Relaxed structures from a DFT study of these cases:
- an O vacancy with added Se near the interface of amorphous Al2O3 on amorphous InGaZnO4
- an O vacancy near the interface of amorphous Al2O3 on amorphous InGaZnO4

They can include metastable forms and reference structures, such as a clean host or a free molecule. Learned potentials proposed many of the starting structures, and made any amorphous part.

A periodic cell (Al52Ga20In20O157SeZn20, charge +1, net moment 1 μB), relaxed in r2SCAN:
270
Lattice="11 0 0 0 11 0 0 0 25.6374" pbc="T T T"
O 7.553 9.463 0.244
O 0.268 9.908 0.23
Ga 8.293 3.72 0.313
In 2.559 3.946 0.506
Zn 6.954 0.24 0.737
Zn 3.552 0.553 0.715
O 5.68 7.172 0.662
In 9.399 9.089 1.048
Ga 5.686 5.289 1.07
O 8.946 5.314 1.066
In 3.564 7.496 1.122
O 5.841 3.232 1.18
In 10.924 6.135 1.157
O 1.382 7.715 1.16
O 3.833 5.367 1.355
O 9.097 2.66 1.626
O 0.398 0.964 1.745
O 3.088 2.201 1.693
Zn 0.005 2.901 1.669
O 3.3 9.88 1.705
Zn 1.43 9.648 1.83
O 0.919 4.511 2.182
O 5.801 0.307 2.409
O 8.735 10.624 2.433
O 9.621 7.531 2.526
Ga 5.762 2.144 2.586
O 6.39 5.582 2.857
Zn 8.422 5.809 2.911
Ga 10.306 0.331 3.062
O 4.291 7.722 3.113
Ga 2.84 2.065 3.485
Zn 8.851 2.921 3.516
O 0.332 9.737 3.462
In 4.231 9.923 3.568
O 7.138 2.162 3.826
O 1.058 6.742 3.761
O 4.587 2.739 3.913
Zn 4.963 4.75 3.954
Ga 1.322 4.899 3.987
Ga 10.699 7.972 3.96
In 7.342 10.957 4.131
O 9.37 4.607 4.235
O 1.546 3.033 4.283
Zn 2.885 7.135 4.321
In 6.043 7.367 4.283
O 2.913 0.484 4.442
O 10.056 1.486 4.468
O 5.983 9.434 4.537
O 3.19 5.198 4.606
O 7.931 6.964 5.006
Zn 1.482 10.143 4.997
O 2.937 8.898 5.11
Ga 5.803 2.525 5.474
O 6.204 4.342 5.504
O 8.735 10.094 5.458
Zn 0.159 2.933 5.642
O 10.658 8.175 5.757
O 6.621 0.968 5.939
In 8.313 5.063 5.942
O 0.861 4.924 5.954
O 5.022 6.897 6.103
In 9.737 0.571 6.467
In 2.806 4.152 6.477
Zn 2.879 0.978 6.586
O 4.232 2.46 6.591
In 8.668 8.295 6.589
Zn 0.312 6.591 6.726
O 0.747 10.781 6.659
In 3.902 8.411 6.913
O 9.777 2.652 7.024
O 1.591 2.469 7.067
Zn 5.697 5.477 7.317
O 4.141 10.55 7.286
O 9.421 6.367 7.371
O 1.779 7.767 7.539
In 6.384 10.896 7.66
O 7.456 4.479 7.77
O 7.025 8.879 7.774
Ga 0.788 9.346 7.816
O 4.087 4.597 8.081
O 8.434 0.479 8.151
In 8.12 2.622 8.514
Ga 4.46 2.747 8.522
O 10.084 9.123 8.544
O 6.121 1.918 8.623
In 0.296 2.999 8.7
Zn 8.573 5.561 8.99
O 4.202 8.466 9.016
O 5.963 6.21 9.217
O 1.96 9.836 9.249
Ga 3.883 10.393 9.18
O 3.405 1.304 9.358
O 10.908 1.135 9.521
Zn 2.322 7.796 9.523
O 9.515 3.875 9.59
In 6.297 8.235 9.628
O 1.923 3.814 9.714
O 5.717 10.457 9.813
Ga 9.965 7.973 10.027
In 9.297 10.994 10.012
Zn 1.563 0.474 10.11
O 0.505 7.03 10.116
Ga 4.715 5.288 10.187
O 8.335 7.099 10.195
O 4.66 3.434 10.367
Zn 6.122 1.375 10.557
O 8.082 1.628 10.612
O 3.205 6.419 10.635
Ga 2.987 2.756 10.975
In 1.32 5.38 11.053
O 9.728 9.392 11.258
O 2.102 1.29 11.71
In 9.319 2.963 11.689
O 0.242 3.642 11.755
O 3.341 9.292 11.802
O 5.385 5.906 11.934
Zn 7.46 6.322 11.871
Ga 4.226 7.493 11.919
O 5.899 8.467 11.923
O 5.142 1.156 12.183
O 7.984 4.505 12.283
Zn 5.006 10.268 12.273
O 2.809 3.961 12.418
O 10.074 1.176 12.777
Ga 9.765 8.858 13.039
Ga 0.9 1.108 13.079
Al 1.172 3.884 13.227
O 1.103 5.628 13.227
O 8.249 7.688 13.185
O 0.534 8.204 13.253
Ga 2.271 9.058 13.314
Zn 4.177 4.983 13.357
O 3.353 7.291 13.495
Ga 5.748 1.916 13.698
O 5.568 3.735 13.831
Ga 6.648 8.398 13.789
O 7.607 2.224 13.88
Al 7.317 4.043 13.858
O 1.434 10.632 13.965
O 6.208 10.16 14.06
O 1.21 2.494 14.242
Se 9.829 4.299 14.427
Al 0.683 6.824 14.399
O 9.45 9.892 14.508
In 9.167 1.028 14.741
O 7.272 5.471 14.972
O 3.043 9.157 15.1
O 5.711 7.572 15.245
O 10.241 7.194 15.349
Al 3.597 7.449 15.335
O 5.206 1.369 15.402
O 4.076 5.641 15.367
O 1.899 6.665 15.641
Al 1.887 10.35 15.722
Al 6.122 10.867 15.687
Al 8.744 6.279 15.765
O 2.994 3.369 15.891
Al 5.741 5.679 15.914
Al 9.822 8.861 15.919
Al 1.308 2.474 16.07
O 7.774 0.24 16.224
O 10.447 1.887 16.25
Al 2.434 5.026 16.172
O 2.134 0.947 16.339
O 8.227 8.045 16.277
Al 4.519 2.7 16.449
O 0.639 4.194 16.434
O 0.378 9.599 16.421
Al 9.783 3.484 16.84
O 5.707 4.018 16.755
O 5.518 9.664 16.807
Al 6.575 8.149 16.933
O 8.854 5.09 17.141
O 8.048 2.739 17.254
O 3.867 7.614 17.283
O 6.526 6.332 17.43
Al 7.241 4.27 17.617
O 2.672 10.092 17.685
Al 7.878 1.078 17.791
Al 4.157 9.25 17.848
O 2.539 5.194 17.922
O 4.224 1.867 17.959
Al 0.901 9.511 18.141
Al 2.562 0.982 18.185
O 1.446 2.484 18.152
Al 2.717 6.851 18.409
O 10.211 3.405 18.615
Al 1.104 4.272 18.575
O 1.328 7.874 18.595
O 6.452 0.483 18.654
O 6.809 8.476 18.705
O 10.165 9.024 18.688
O 9.321 0.755 18.768
O 0.841 0.138 18.916
Al 10.872 1.742 18.878
O 0.037 5.671 18.888
Al 7.179 6.743 19.155
O 7.446 4.655 19.34
Al 9.399 4.98 19.316
Al 10.647 7.361 19.328
O 8.899 6.752 19.422
Al 5.07 1.442 19.498
O 4.551 9.272 19.628
Al 9.461 10.255 19.72
Al 6.375 9.915 19.8
O 3.3 0.794 19.924
O 3.445 6.718 20.004
O 1.837 4.22 20.341
O 5.931 6.334 20.356
O 5.947 2.74 20.472
O 0.43 1.844 20.594
O 7.964 10.183 20.555
Al 0.979 0.116 20.805
Al 6.128 4.567 20.793
Al 4.845 7.71 20.782
O 5.541 0.284 20.899
O 2.046 9.671 20.876
O 9.763 4.637 21.021
O 0.097 7.386 21.046
Al 3.747 10.375 20.994
Al 2.93 5.424 21.077
O 10.417 10.343 21.156
Al 1.319 2.991 21.51
O 6.213 8.72 21.464
O 4.359 4.523 21.647
Al 6.569 1.602 21.832
Al 1.649 8.106 21.806
Al 0.064 5.719 21.882
O 3.63 8.256 22.036
O 1.85 6.247 22.205
Al 7.575 9.581 22.169
O 8.23 2.299 22.268
O 7.158 4.817 22.311
Al 8.822 4.134 22.43
O 2.694 2.404 22.517
O 1.02 0.361 22.615
O 0.498 3.976 22.681
O 3.87 10.894 22.803
Al 4.133 3.331 22.938
Al 10.593 10.189 22.933
O 6.979 0.073 23.042
O 9.04 9.042 23.036
O 5.593 2.351 23.153
O 9.792 5.888 23.159
O 0.743 8.78 23.303
Al 2.481 0.818 23.351
O 5.006 6.418 23.606
Al 6.559 5.738 23.711
Al 4.143 7.898 23.665
Al 9.272 7.422 23.793
Al 5.347 10.813 23.79
Al 8.676 1.674 23.884
O 9.984 0.511 24.218
O 9.307 3.496 24.206
O 7.567 7.133 24.212
O 5.365 9.102 24.271
Al 0.084 3.944 24.353
O 4.047 3.455 24.706
O 2.839 8.059 24.814
O 2.154 0.545 25.019
Al 5.708 2.631 25.038
Al 1.043 8.369 25.036
O 6.679 4.58 25.09
O 7.497 1.935 25.211
O 0.993 5.162 25.223
Al 6.555 8.199 25.218
O 5.201 0.793 25.28
O 10.252 7.651 25.263
O 0.586 2.589 25.368
Al 0.436 0.752 25.513

A periodic cell (Al52Ga20In20O157SeZn20, charge +2), relaxed in r2SCAN:
270
Lattice="11 0 0 0 11 0 0 0 25.6374" pbc="T T T"
O 0.247 9.915 0.248
Ga 8.261 3.725 0.326
O 7.561 9.476 0.26
In 2.555 3.966 0.517
O 5.678 7.178 0.644
Zn 6.9 0.241 0.678
Zn 3.521 0.551 0.696
Ga 5.684 5.303 1.082
O 8.969 5.306 1.062
In 3.566 7.52 1.098
O 1.378 7.72 1.142
In 9.4 9.089 1.094
O 5.863 3.23 1.189
In 10.94 6.137 1.158
O 3.832 5.388 1.355
O 3.085 2.217 1.644
O 9.055 2.643 1.624
O 3.353 9.819 1.611
Zn 10.962 2.893 1.651
O 0.395 0.97 1.761
Zn 1.475 9.66 1.811
O 0.923 4.469 2.187
O 5.84 0.294 2.367
O 9.676 7.517 2.546
Ga 5.838 2.119 2.586
O 8.821 10.56 2.561
O 6.432 5.576 2.856
Zn 8.475 5.785 2.915
Ga 10.392 0.309 3.137
O 4.369 7.722 3.089
Ga 2.901 2.049 3.439
Zn 8.893 2.852 3.535
O 0.437 9.729 3.476
In 4.348 9.909 3.472
O 1.127 6.725 3.716
O 7.18 2.097 3.861
O 4.644 2.723 3.897
Ga 10.8 7.975 3.95
Zn 5.028 4.728 3.966
Ga 1.371 4.882 3.962
O 3.011 0.409 4.207
O 9.405 4.555 4.216
In 7.457 10.941 4.227
Zn 2.943 7.145 4.274
In 6.125 7.358 4.262
O 1.696 3.025 4.371
O 10.127 1.465 4.542
O 6.083 9.419 4.502
O 3.254 5.215 4.588
Zn 1.656 10.215 4.946
O 8.008 6.942 5.012
O 3.028 8.876 5.103
Ga 5.813 2.458 5.478
O 6.242 4.271 5.519
Zn 0.154 2.907 5.627
O 8.812 10.143 5.65
O 10.776 8.183 5.752
O 0.871 4.893 5.884
In 8.373 5.024 5.925
O 6.676 0.954 6.013
O 5.153 6.857 6.107
In 2.815 4.059 6.349
O 4.208 2.403 6.584
In 8.768 8.267 6.613
In 9.862 0.541 6.724
Zn 0.401 6.558 6.672
O 0.964 10.804 6.667
In 4.01 8.368 6.871
Zn 2.798 0.938 6.971
O 9.754 2.659 7.053
O 1.554 2.539 7.157
Zn 5.786 5.432 7.271
O 9.523 6.318 7.316
O 4.25 10.468 7.289
O 1.904 7.65 7.533
Ga 0.935 9.242 7.675
In 6.495 10.852 7.72
O 7.487 4.521 7.776
O 7.078 8.818 7.803
O 4.101 4.577 8.037
O 10.223 9.07 8.347
O 8.48 0.475 8.381
Ga 4.464 2.675 8.491
In 8.123 2.655 8.562
O 6.129 1.921 8.657
In 0.259 3.104 8.738
Zn 8.689 5.572 8.935
O 4.255 8.352 9.004
O 3.36 1.219 9.121
O 2.025 9.773 9.211
Ga 3.938 10.279 9.161
O 10.951 1.127 9.346
O 5.984 6.116 9.412
O 9.525 3.935 9.622
Zn 2.398 7.761 9.557
In 6.325 8.171 9.635
O 1.87 3.938 9.815
Ga 4.463 5.228 9.821
Zn 1.613 0.495 9.923
Ga 10.103 8.118 9.902
O 5.71 10.431 9.856
O 8.486 7.199 10.034
O 0.588 7.102 10.19
In 9.389 0.276 10.365
O 4.546 3.424 10.359
Zn 6.099 1.369 10.563
O 8.014 1.824 10.68
O 3.292 6.349 10.762
Ga 2.9 2.857 11.027
In 1.217 5.426 11.184
O 9.796 9.426 11.218
O 2.132 1.284 11.582
O 0.092 3.637 11.844
Zn 8.108 6.542 11.761
O 3.428 9.249 11.797
O 5.96 8.411 11.887
In 9.142 3 11.978
Ga 4.326 7.407 12.022
O 5.265 1.155 12.246
Zn 5.066 10.265 12.242
O 8.036 4.751 12.318
O 10.105 0.969 12.509
O 2.667 3.949 12.526
O 5.499 5.98 12.626
Ga 0.915 1.02 12.921
Ga 9.853 8.97 13.018
O 8.352 7.796 13.202
Al 1.037 3.833 13.308
O 0.93 5.592 13.331
O 0.545 8.212 13.265
Ga 2.324 9.042 13.279
Al 6.683 4.909 13.389
Zn 3.987 4.91 13.488
O 3.255 7.295 13.505
Ga 6.031 1.956 13.691
O 7.882 2.144 13.685
O 5.529 3.69 13.821
Ga 6.643 8.329 13.758
O 1.459 10.607 13.897
O 6.232 10.097 14.047
O 1.018 2.339 14.186
Al 0.656 6.886 14.451
O 9.493 9.901 14.542
In 9.194 0.954 14.757
Se 9.895 4.289 14.763
O 7.247 5.577 14.956
O 3.086 9.204 15.088
Al 3.591 7.498 15.34
O 5.668 7.59 15.27
O 5.295 1.409 15.36
O 4.04 5.664 15.38
O 10.214 7.184 15.431
Al 6.093 10.842 15.648
O 1.892 6.737 15.662
Al 1.885 10.354 15.678
O 2.907 3.383 15.803
O 0.519 4.258 15.842
Al 8.689 6.3 15.862
Al 1.223 2.451 16.008
Al 5.707 5.735 15.953
Al 9.804 8.861 15.974
Al 2.418 5.072 16.088
O 7.742 0.213 16.226
O 2.091 0.958 16.297
O 8.193 8.065 16.313
O 10.363 1.863 16.35
Al 4.476 2.704 16.37
O 0.385 9.602 16.391
O 5.602 4.071 16.753
O 5.474 9.678 16.802
Al 9.445 3.336 16.928
Al 6.535 8.184 16.953
O 8.709 5.052 17.219
O 3.834 7.614 17.29
O 7.822 2.698 17.357
O 6.477 6.355 17.463
Al 7.074 4.286 17.704
O 2.646 10.114 17.663
Al 7.766 1.006 17.814
O 2.37 5.184 17.841
O 4.168 1.899 17.905
Al 4.12 9.259 17.851
O 1.358 2.577 18.017
Al 2.517 1.01 18.135
Al 0.887 9.528 18.115
Al 2.65 6.838 18.376
O 10.127 3.406 18.584
O 1.278 7.881 18.568
O 10.127 9.043 18.636
O 6.345 0.447 18.658
O 9.249 0.745 18.75
Al 1.071 4.271 18.713
O 6.752 8.499 18.72
O 0.811 0.181 18.846
Al 10.806 1.737 18.797
O 10.975 5.663 18.86
Al 7.124 6.779 19.195
Al 9.32 5.003 19.302
Al 10.608 7.375 19.308
O 7.37 4.687 19.397
O 8.854 6.782 19.401
Al 5.002 1.468 19.479
O 4.484 9.281 19.63
Al 9.402 10.246 19.705
Al 6.302 9.922 19.832
O 3.239 0.837 19.882
O 3.384 6.688 19.968
O 1.821 4.21 20.369
O 5.869 6.36 20.377
O 0.412 1.886 20.504
O 5.891 2.756 20.453
O 7.912 10.192 20.55
Al 0.939 0.151 20.758
Al 6.069 4.588 20.831
Al 4.773 7.726 20.774
O 2.001 9.701 20.844
O 5.465 0.31 20.894
O 9.719 4.66 21
O 0.061 7.404 21.02
Al 3.694 10.421 20.972
Al 2.892 5.445 21.11
O 10.386 10.364 21.114
Al 1.267 2.969 21.536
O 6.148 8.748 21.453
O 4.316 4.537 21.66
Al 6.527 1.618 21.826
Al 1.604 8.133 21.802
Al 0.009 5.741 21.883
O 3.56 8.236 22.023
O 1.784 6.257 22.205
Al 7.527 9.588 22.17
O 8.196 2.312 22.254
O 7.121 4.833 22.322
Al 8.788 4.154 22.428
O 2.66 2.422 22.529
O 0.97 0.433 22.558
O 0.43 3.974 22.672
O 3.809 10.891 22.785
Al 10.552 10.222 22.906
O 6.923 0.082 23.016
Al 4.101 3.346 22.954
O 9.009 9.059 23.008
O 5.561 2.371 23.142
O 9.742 5.914 23.144
Al 2.43 0.825 23.342
O 0.713 8.831 23.287
O 4.976 6.427 23.582
Al 6.532 5.76 23.725
Al 4.114 7.905 23.652
Al 9.243 7.449 23.797
Al 5.296 10.821 23.766
Al 8.659 1.699 23.875
O 9.955 0.515 24.197
O 9.27 3.511 24.2
O 7.538 7.163 24.202
O 5.343 9.113 24.259
Al 0.052 3.934 24.359
O 4.036 3.477 24.714
O 2.804 8.061 24.783
O 2.109 0.532 25.002
Al 5.687 2.641 25.039
Al 1.017 8.39 25.027
O 6.664 4.601 25.1
O 5.161 0.806 25.248
O 7.468 1.936 25.19
O 0.979 5.144 25.219
Al 6.544 8.229 25.222
O 10.237 7.665 25.255
O 0.533 2.572 25.36
Al 0.401 0.747 25.527

A periodic cell (Al52Ga20In20O157SeZn20, charge +2), relaxed in r2SCAN:
270
Lattice="11 0 0 0 11 0 0 0 25.6374" pbc="T T T"
O 7.527 9.467 0.229
O 0.236 9.907 0.22
Ga 8.275 3.722 0.302
In 2.542 3.958 0.503
Zn 6.923 0.243 0.703
Zn 3.519 0.548 0.693
O 5.667 7.186 0.681
In 9.371 9.08 1.037
Ga 5.672 5.298 1.066
O 8.935 5.311 1.063
In 10.907 6.132 1.126
In 3.543 7.498 1.108
O 1.358 7.713 1.147
O 5.82 3.229 1.171
O 3.819 5.373 1.356
O 9.084 2.655 1.607
Zn 10.993 2.906 1.649
O 0.389 0.967 1.731
O 3.09 2.198 1.679
O 3.281 9.879 1.693
Zn 1.409 9.645 1.813
O 0.913 4.52 2.163
O 5.795 0.298 2.399
O 8.732 10.613 2.43
O 9.621 7.528 2.523
Ga 5.739 2.136 2.569
O 6.387 5.581 2.854
Zn 8.425 5.805 2.91
Ga 10.306 0.323 3.045
O 4.278 7.725 3.11
Ga 2.845 2.062 3.468
Zn 8.84 2.915 3.493
O 0.34 9.74 3.466
In 4.22 9.912 3.549
O 7.121 2.161 3.811
O 1.065 6.739 3.784
O 4.589 2.732 3.921
Zn 4.974 4.74 3.949
Ga 1.329 4.898 3.972
Ga 10.705 7.974 3.95
In 7.335 10.944 4.105
O 1.542 3.033 4.241
O 9.383 4.588 4.23
Zn 2.892 7.137 4.334
In 6.041 7.368 4.267
O 2.917 0.485 4.442
O 10.044 1.475 4.456
O 5.965 9.439 4.544
O 3.202 5.191 4.6
O 7.929 6.946 4.994
Zn 1.469 10.141 5.021
O 2.937 8.906 5.125
O 8.716 10.053 5.431
Ga 5.871 2.523 5.456
O 6.233 4.35 5.509
Zn 0.176 2.895 5.595
O 10.668 8.168 5.755
In 8.339 5.054 5.939
O 6.743 0.996 5.962
O 0.887 4.898 5.972
O 5.034 6.9 6.099
In 9.697 0.54 6.428
Zn 2.986 0.971 6.504
In 2.846 4.135 6.458
O 4.31 2.461 6.593
In 8.672 8.264 6.563
Zn 0.35 6.589 6.704
O 0.695 10.764 6.67
In 3.925 8.421 6.911
O 1.658 2.412 6.998
O 9.822 2.614 7.018
Zn 5.725 5.473 7.294
O 4.213 10.565 7.279
O 9.449 6.365 7.364
O 1.798 7.778 7.566
In 6.457 10.896 7.663
O 7.511 4.454 7.782
O 7.079 8.878 7.789
Ga 0.799 9.349 7.835
O 4.114 4.594 8.082
O 8.508 0.466 8.198
In 8.177 2.608 8.537
Ga 4.532 2.752 8.514
O 6.179 1.907 8.641
In 0.338 2.899 8.594
O 10.134 9.144 8.651
Zn 8.617 5.568 8.982
O 4.253 8.488 9.015
O 6.037 6.224 9.183
O 2.02 9.887 9.224
Ga 3.95 10.418 9.166
O 3.487 1.319 9.409
O 9.625 3.878 9.587
Zn 2.387 7.871 9.556
In 6.35 8.243 9.642
O 10.941 1.211 9.728
O 1.937 3.663 9.688
O 5.779 10.458 9.822
Zn 1.627 0.478 10.14
Ga 10.034 7.968 10.103
In 9.359 10.974 10.077
Ga 4.813 5.306 10.174
O 0.612 7.077 10.184
O 8.413 7.068 10.246
O 4.734 3.461 10.365
Zn 6.199 1.356 10.573
O 8.146 1.658 10.635
O 3.287 6.42 10.61
In 1.446 5.316 10.821
Ga 3.101 2.716 10.971
O 9.838 9.368 11.367
In 9.471 3.022 11.631
O 2.125 1.337 11.745
O 3.338 9.266 11.789
O 5.478 5.934 11.918
Zn 7.572 6.28 11.927
Ga 4.286 7.508 11.921
O 5.934 8.506 11.937
O 0.221 4.134 11.973
O 5.142 1.183 12.169
O 2.833 4.074 12.322
Zn 4.99 10.285 12.288
O 8.209 4.516 12.46
O 10.082 1.24 12.751
Ga 0.897 1.05 13.069
Ga 9.853 8.749 13.133
O 8.291 7.654 13.24
Al 1.339 3.917 13.313
Zn 4.232 5.047 13.319
Ga 2.275 8.964 13.307
O 0.575 7.935 13.371
O 3.381 7.283 13.494
Ga 5.752 1.931 13.696
O 5.591 3.757 13.776
Ga 6.71 8.442 13.788
Al 7.342 4.025 13.908
O 1.335 10.512 13.901
O 7.606 2.229 13.97
O 6.229 10.201 14.036
O 1.194 2.441 14.199
O 1.592 5.294 14.327
Se 10.003 4.384 14.598
O 9.472 9.819 14.564
In 9.132 0.939 14.711
Al 0.773 6.816 14.768
O 7.301 5.454 15.001
O 3.163 9.269 15.018
O 5.733 7.612 15.223
O 4.136 5.703 15.313
O 5.151 1.393 15.383
Al 3.735 7.574 15.352
O 10.288 7.172 15.646
Al 1.902 10.344 15.676
Al 6.079 10.89 15.668
O 2.889 3.396 15.871
Al 2.525 5.138 15.927
Al 5.768 5.684 15.912
Al 8.724 6.279 15.887
O 2.061 6.997 15.947
Al 1.198 2.457 16.028
O 0.129 4.114 16.142
Al 9.805 8.87 16.081
O 7.733 0.208 16.223
O 2.082 0.954 16.291
O 10.325 1.787 16.25
O 8.181 8.047 16.301
Al 4.424 2.719 16.428
O 0.415 9.61 16.394
O 5.63 4.029 16.742
O 5.5 9.699 16.794
Al 9.587 3.339 16.916
Al 6.521 8.165 16.947
O 8.762 5.013 17.201
O 7.899 2.69 17.305
O 4.018 7.646 17.312
O 6.512 6.328 17.43
O 2.675 10.104 17.649
Al 7.13 4.248 17.671
O 2.387 5.178 17.732
Al 7.806 1.015 17.801
O 4.157 1.889 17.943
Al 4.17 9.292 17.871
O 1.334 2.545 18.025
Al 2.51 0.997 18.14
Al 0.913 9.521 18.106
Al 2.667 6.856 18.214
O 10.105 3.355 18.639
Al 1.131 4.278 18.648
O 1.299 7.886 18.583
O 10.116 9.022 18.566
O 6.375 0.463 18.66
O 6.754 8.482 18.716
O 9.271 0.717 18.755
O 0.83 0.159 18.864
Al 10.808 1.725 18.865
O 0.008 5.633 18.865
Al 7.139 6.748 19.161
Al 9.345 4.966 19.279
Al 10.627 7.348 19.273
O 7.377 4.668 19.372
O 8.873 6.753 19.354
Al 5.015 1.464 19.49
O 4.506 9.306 19.641
Al 9.419 10.209 19.688
Al 6.328 9.917 19.828
O 3.24 0.826 19.901
O 3.399 6.686 19.863
O 1.874 4.175 20.308
O 5.89 6.354 20.364
O 0.432 1.851 20.548
O 5.891 2.756 20.461
O 7.935 10.168 20.55
Al 4.774 7.715 20.723
Al 0.967 0.119 20.771
Al 6.078 4.585 20.808
O 5.487 0.313 20.9
O 2.035 9.678 20.855
O 9.712 4.659 20.995
Al 2.91 5.454 21.018
O 0.035 7.409 21
Al 3.716 10.421 20.975
O 10.412 10.32 21.096
Al 1.306 2.981 21.505
O 6.146 8.743 21.452
O 4.32 4.554 21.645
Al 6.525 1.62 21.828
Al 0.001 5.738 21.849
Al 1.607 8.104 21.766
O 3.569 8.161 22.007
O 1.783 6.234 22.126
Al 7.527 9.578 22.168
O 8.194 2.304 22.251
O 7.122 4.824 22.313
Al 8.787 4.141 22.414
O 2.673 2.407 22.517
O 0.985 0.376 22.577
O 0.452 3.972 22.642
O 3.825 10.873 22.789
Al 4.099 3.359 22.939
Al 10.562 10.189 22.893
O 6.934 0.076 23.026
O 9.01 9.048 23.009
O 5.561 2.376 23.145
O 9.753 5.899 23.14
Al 2.444 0.813 23.336
O 0.712 8.783 23.274
Al 4.106 7.874 23.645
Al 6.535 5.739 23.719
O 4.971 6.395 23.66
Al 9.24 7.432 23.778
Al 5.307 10.8 23.775
Al 8.651 1.68 23.867
O 9.958 0.509 24.187
O 9.282 3.499 24.188
O 7.537 7.145 24.2
O 5.328 9.09 24.249
Al 0.065 3.935 24.325
O 4.021 3.464 24.707
O 2.807 8.059 24.797
O 2.119 0.53 25
Al 5.68 2.632 25.029
Al 1.016 8.376 25.015
O 6.67 4.587 25.098
O 7.47 1.935 25.195
O 0.975 5.154 25.194
O 10.228 7.652 25.244
Al 6.52 8.202 25.21
O 5.168 0.791 25.259
O 0.559 2.582 25.346
Al 0.403 0.748 25.496
